Relaxed point defects in Nb2Na3KGeTeO12 (R3)

Each is one defect in a periodic cell, named by the atoms that it adds and removes. Nearby atoms may have rearranged, and its site needn't be the most stable one. Unless it was free, the lattice is the bulk crystal's, which may come from another functional.

One interstitial He atom (Ge3HeK3Na9Nb6O36Te3), relaxed in r2SCAN with the lattice free:
61
Lattice="7.8869 4.5536 0.0003 -7.8868 4.5534 -0.0003 -15.7731 6.0711 10.965" pbc="T T T"
Nb -5.251 3.031 0.227
Nb -0.001 3.035 0.227
Nb -2.631 7.583 0.227
O -1.658 3.312 1.097
O -4.184 4.328 1.097
O 1.065 4.349 1.083
O -2.043 6.009 1.096
O 3.241 6.005 1.084
O -4.302 7.847 1.084
O 0.994 7.858 1.15
O -1.576 8.869 1.15
O -7.302 6.032 1.15
Na -2.625 1.523 2.188
Na -5.251 6.06 2.184
Na -0.008 6.065 2.166
Na -2.635 4.551 3.023
Na -5.254 9.096 3.012
Na -7.881 4.555 3.06
O -5.815 4.569 4.15
O -3.678 6.33 4.149
O -1.016 7.312 4.132
O -8.457 9.117 4.131
O -6.296 10.875 4.133
O -8.934 6.326 4.161
O -11.528 7.309 4.16
O -6.272 7.304 4.151
O -3.198 9.122 4.162
Ge -13.145 7.586 5.147
Ge -7.883 7.587 5.147
Ge -2.627 7.583 5.148
Te -10.515 6.067 5.307
Te -5.256 6.068 5.299
Te -7.885 10.62 5.261
O -9.9 4.517 6.312
O -12.164 6.312 6.313
O -6.9 6.32 6.311
O -14.738 7.383 6.272
O -9.479 7.373 6.313
O -4.214 7.363 6.313
O -12.541 9.071 6.312
O -7.265 9.066 6.273
O -9.541 10.859 6.273
Na -15.757 9.128 7.581
Na -10.543 9.102 7.58
Na -5.242 9.078 7.581
He -7.884 10.621 8.01
K -13.153 7.562 8.494
K -7.901 7.604 8.494
K -10.489 12.142 8.495
O -10.931 7.651 9.74
O -19.564 9.468 9.74
O -14.303 9.456 9.742
O -16.822 10.19 9.741
O -11.555 10.199 9.744
O -13.572 12.207 9.744
O -14.196 5.656 9.809
O -16.203 7.638 9.81
O -9.029 9.461 9.81
Nb -18.401 10.621 10.663
Nb -13.143 10.62 10.657
Nb -7.885 10.621 10.76
